Relaxed structures from a DFT study of SiH3SiH2 adsorbed on Si-terminated ZrSi2(021) (axes c < a < b)

They can include metastable forms and reference structures, such as a clean host or a free molecule. Learned potentials proposed many of the starting structures, and made any amorphous part.

A slab (H5Si38Zr18), relaxed in rev-vdW-DF2 with the first 30 atoms held:
61
Lattice="9.9472 0 0 -3.7619 9.2084 0 0 0 27.5" pbc="T T F"
Si 2.498 0.55 6
Si 4.559 3.619 6
Si 6.621 6.689 6
Si 7.399 1.712 6.352
Si -0.487 4.781 6.352
Si 1.575 7.851 6.352
Zr 9.669 0.187 7.045
Zr 1.783 3.256 7.045
Zr 3.845 6.326 7.045
Zr 4.782 1.242 7.301
Zr 6.844 4.311 7.301
Zr -1.041 7.381 7.301
Si -0.833 2.787 7.993
Si 1.229 5.856 7.993
Si 3.291 8.926 7.993
Si 2.007 0.879 8.345
Si 4.068 3.949 8.345
Si 6.13 7.018 8.345
Si 5.917 2.707 9.291
Si -1.969 5.777 9.291
Si 0.093 8.846 9.291
Si 8.756 0.8 9.642
Si 0.871 3.869 9.642
Si 2.932 6.939 9.642
Zr 3.141 2.345 10.335
Zr 5.202 5.414 10.335
Zr -2.683 8.484 10.335
Zr 6.14 0.33 10.591
Zr 8.202 3.4 10.591
Zr 0.316 6.469 10.591
Si 0.509 1.89 11.273
Si 2.57 4.953 11.281
Si 4.626 8.015 11.281
Si -2.479 6.111 11.65
Si -0.383 9.174 11.64
Si 5.41 3.047 11.656
Si 7.244 1.812 12.584
Si -0.645 4.885 12.579
Si 1.445 7.958 12.6
Si 2.271 2.953 13.045
Si 4.322 6 13.009
Si -3.575 9.074 12.966
Zr 4.588 1.382 13.646
Zr 6.625 4.465 13.633
Zr -1.244 7.503 13.609
Zr -0.414 2.507 13.853
Zr 1.667 5.559 13.867
Zr 3.763 8.642 13.941
Si 1.891 0.885 14.415
Si 6.017 7.1 14.451
Si 3.893 4.094 14.565
Si 6.974 2.013 14.908
Si -0.859 5.05 14.914
Si 1.192 8.104 14.936
H -0.3 2.475 15.983
H 3.73 8.542 16.032
Si 0.537 1.179 16.285
Si 4.973 8.906 16.885
H 1.253 1.638 17.521
H 5.414 7.645 17.55
H 8 0.538 17.901

A slab (H5Si38Zr18), relaxed in rev-vdW-DF2 with the first 30 atoms held:
61
Lattice="9.9472 0 0 -3.7619 9.2084 0 0 0 27.5" pbc="T T F"
Si 2.498 0.55 6
Si 4.559 3.619 6
Si 6.621 6.689 6
Si 7.399 1.712 6.352
Si -0.487 4.781 6.352
Si 1.575 7.851 6.352
Zr 9.669 0.187 7.045
Zr 1.783 3.256 7.045
Zr 3.845 6.326 7.045
Zr 4.782 1.242 7.301
Zr 6.844 4.311 7.301
Zr -1.041 7.381 7.301
Si -0.833 2.787 7.993
Si 1.229 5.856 7.993
Si 3.291 8.926 7.993
Si 2.007 0.879 8.345
Si 4.068 3.949 8.345
Si 6.13 7.018 8.345
Si 5.917 2.707 9.291
Si -1.969 5.777 9.291
Si 0.093 8.846 9.291
Si 8.756 0.8 9.642
Si 0.871 3.869 9.642
Si 2.932 6.939 9.642
Zr 3.141 2.345 10.335
Zr 5.202 5.414 10.335
Zr -2.683 8.484 10.335
Zr 6.14 0.33 10.591
Zr 8.202 3.4 10.591
Zr 0.316 6.469 10.591
Si 0.515 1.894 11.28
Si 2.572 4.957 11.281
Si 4.629 8.023 11.273
Si -2.452 6.094 11.64
Si -0.41 9.193 11.65
Si 5.411 3.048 11.656
Si 7.248 1.816 12.584
Si -0.635 4.861 12.6
Si 1.42 7.958 12.578
Si 2.266 2.938 13.009
Si 4.311 5.988 13.047
Si -3.567 9.085 12.966
Zr 4.558 1.386 13.632
Zr 6.641 4.438 13.645
Zr -1.23 7.522 13.608
Zr -0.391 2.457 13.941
Zr 1.67 5.562 13.867
Zr 3.708 8.643 13.855
Si 1.888 0.952 14.449
Si 6.083 7.122 14.416
Si 3.867 4.056 14.566
Si 6.959 1.991 14.908
Si -0.866 5.04 14.935
Si 1.186 8.093 14.913
H -0.308 2.525 16.031
H 3.785 8.552 15.987
Si 5.303 8.265 16.287
Si -0.163 1.235 16.882
H 1.176 1.305 17.537
H 5.151 7.429 17.524
H 8.739 1.594 17.912

A slab (H5Si38Zr18), relaxed in rev-vdW-DF2 with the first 30 atoms held:
61
Lattice="9.9472 0 0 -3.7619 9.2084 0 0 0 27.5" pbc="T T F"
Si 2.498 0.55 6
Si 4.559 3.619 6
Si 6.621 6.689 6
Si 7.399 1.712 6.352
Si -0.487 4.781 6.352
Si 1.575 7.851 6.352
Zr 9.669 0.187 7.045
Zr 1.783 3.256 7.045
Zr 3.845 6.326 7.045
Zr 4.782 1.242 7.301
Zr 6.844 4.311 7.301
Zr -1.041 7.381 7.301
Si -0.833 2.787 7.993
Si 1.229 5.856 7.993
Si 3.291 8.926 7.993
Si 2.007 0.879 8.345
Si 4.068 3.949 8.345
Si 6.13 7.018 8.345
Si 5.917 2.707 9.291
Si -1.969 5.777 9.291
Si 0.093 8.846 9.291
Si 8.756 0.8 9.642
Si 0.871 3.869 9.642
Si 2.932 6.939 9.642
Zr 3.141 2.345 10.335
Zr 5.202 5.414 10.335
Zr -2.683 8.484 10.335
Zr 6.14 0.33 10.591
Zr 8.202 3.4 10.591
Zr 0.316 6.469 10.591
Si 0.507 1.878 11.275
Si 2.569 4.956 11.28
Si 4.639 8.03 11.274
Si 5.426 3.037 11.641
Si -2.474 6.127 11.659
Si -0.422 9.182 11.66
Si 7.242 1.816 12.59
Si -0.64 4.892 12.585
Si 1.415 7.952 12.584
Si 2.25 2.914 13.014
Si 4.339 6.023 13.01
Si -3.548 9.067 13.005
Zr 4.577 1.365 13.622
Zr 6.656 4.455 13.617
Zr -1.253 7.523 13.651
Zr -0.387 2.484 13.864
Zr 1.661 5.567 13.876
Zr 3.741 8.625 13.863
Si 3.991 4.008 14.397
Si 5.968 7.149 14.537
Si 1.818 0.981 14.55
Si 7.028 1.961 14.927
Si -0.874 5.014 14.921
Si 1.211 8.122 14.918
H 1.76 5.523 16.033
Si 3.01 4.66 16.406
H 2.393 3.493 17.111
H 3.97 7.469 17.588
H 5.715 5.762 17.706
Si 4.255 6.031 17.86
H 3.843 5.702 19.259

A slab (H5Si38Zr18), relaxed in rev-vdW-DF2 with the first 30 atoms held:
61
Lattice="9.9472 0 0 -3.7619 9.2084 0 0 0 27.5" pbc="T T F"
Si 2.498 0.55 6
Si 4.559 3.619 6
Si 6.621 6.689 6
Si 7.399 1.712 6.352
Si -0.487 4.781 6.352
Si 1.575 7.851 6.352
Zr 9.669 0.187 7.045
Zr 1.783 3.256 7.045
Zr 3.845 6.326 7.045
Zr 4.782 1.242 7.301
Zr 6.844 4.311 7.301
Zr -1.041 7.381 7.301
Si -0.833 2.787 7.993
Si 1.229 5.856 7.993
Si 3.291 8.926 7.993
Si 2.007 0.879 8.345
Si 4.068 3.949 8.345
Si 6.13 7.018 8.345
Si 5.917 2.707 9.291
Si -1.969 5.777 9.291
Si 0.093 8.846 9.291
Si 8.756 0.8 9.642
Si 0.871 3.869 9.642
Si 2.932 6.939 9.642
Zr 3.141 2.345 10.335
Zr 5.202 5.414 10.335
Zr -2.683 8.484 10.335
Zr 6.14 0.33 10.591
Zr 8.202 3.4 10.591
Zr 0.316 6.469 10.591
Si 0.507 1.879 11.275
Si 2.569 4.956 11.28
Si 4.638 8.03 11.274
Si 5.425 3.037 11.641
Si -2.475 6.128 11.659
Si -0.423 9.183 11.66
Si 7.241 1.816 12.59
Si -0.641 4.893 12.585
Si 1.415 7.953 12.583
Si 2.249 2.916 13.015
Si 4.338 6.023 13.009
Si -3.548 9.068 13.005
Zr 4.576 1.366 13.623
Zr 6.655 4.455 13.617
Zr -1.253 7.523 13.651
Zr -0.387 2.485 13.863
Zr 1.659 5.567 13.875
Zr 3.74 8.625 13.863
Si 3.991 4.009 14.399
Si 1.818 0.982 14.55
Si 5.97 7.149 14.535
Si 7.027 1.961 14.927
Si -0.876 5.014 14.921
Si 1.21 8.123 14.918
H 1.748 5.521 16.026
Si 3.008 4.675 16.404
H 2.402 3.51 17.12
H 3.936 7.513 17.527
H 5.695 5.826 17.704
Si 4.232 6.085 17.838
H 3.809 5.789 19.242

A slab (H5Si38Zr18), relaxed in rev-vdW-DF2 with the first 30 atoms held:
61
Lattice="9.9472 0 0 -3.7619 9.2084 0 0 0 27.5" pbc="T T F"
Si 2.498 0.55 6
Si 4.559 3.619 6
Si 6.621 6.689 6
Si 7.399 1.712 6.352
Si -0.487 4.781 6.352
Si 1.575 7.851 6.352
Zr 9.669 0.187 7.045
Zr 1.783 3.256 7.045
Zr 3.845 6.326 7.045
Zr 4.782 1.242 7.301
Zr 6.844 4.311 7.301
Zr -1.041 7.381 7.301
Si -0.833 2.787 7.993
Si 1.229 5.856 7.993
Si 3.291 8.926 7.993
Si 2.007 0.879 8.345
Si 4.068 3.949 8.345
Si 6.13 7.018 8.345
Si 5.917 2.707 9.291
Si -1.969 5.777 9.291
Si 0.093 8.846 9.291
Si 8.756 0.8 9.642
Si 0.871 3.869 9.642
Si 2.932 6.939 9.642
Zr 3.141 2.345 10.335
Zr 5.202 5.414 10.335
Zr -2.683 8.484 10.335
Zr 6.14 0.33 10.591
Zr 8.202 3.4 10.591
Zr 0.316 6.469 10.591
Si 0.506 1.878 11.274
Si 2.568 4.956 11.28
Si 4.638 8.028 11.276
Si 5.426 3.037 11.641
Si -2.475 6.127 11.66
Si -0.422 9.181 11.659
Si 7.243 1.818 12.59
Si -0.642 4.891 12.583
Si 1.414 7.952 12.585
Si 2.25 2.915 13.009
Si 4.338 6.023 13.016
Si -3.551 9.064 13.005
Zr 4.578 1.363 13.617
Zr 6.652 4.455 13.623
Zr -1.253 7.523 13.651
Zr -0.384 2.484 13.863
Zr 1.66 5.566 13.875
Zr 3.739 8.627 13.864
Si 3.982 3.996 14.4
Si 1.825 0.979 14.535
Si 5.964 7.154 14.551
Si 7.027 1.962 14.927
Si -0.876 5.017 14.917
Si 1.212 8.122 14.92
H 1.744 5.508 16.028
Si 2.996 4.649 16.406
H 3.85 5.642 17.129
H 0.702 2.726 17.518
H 2.927 1.735 17.73
Si 2.133 2.993 17.842
H 2.233 3.511 19.242
